Relaxed surfaces of Ta5As4 (I4/m)

Miller indices refer to the conventional cell with roughly a = 9.8 Å, c = 3.3 Å. A slab's termination, or an adsorbate's site, needn't be the most stable one. Unless it was free, the lattice is the bulk crystal's, which may come from another functional.

A (110) slab (8 As and 10 Ta atoms), relaxed in r2SCAN:
18
Lattice="3.4458 0 0 1.7229 6.9552 0 0 0 26.5184" pbc="T T F"
As 1.723 5.358 7.441
Ta 1.723 0.37 7.711
As 3.446 2.297 8.131
Ta 3.446 4.596 9.334
Ta 1.723 6.912 9.782
Ta 1.723 2.249 10.204
As 1.723 4.589 11.381
Ta 3.446 6.478 12.036
As 3.446 1.562 12.098
As 3.446 5.394 14.42
Ta 3.446 0.477 14.482
As 1.723 2.366 15.138
Ta 1.723 4.706 16.314
Ta 1.723 0.043 16.737
Ta 3.446 2.359 17.184
As 3.446 4.658 18.387
Ta 1.723 6.585 18.808
As 1.723 1.598 19.078
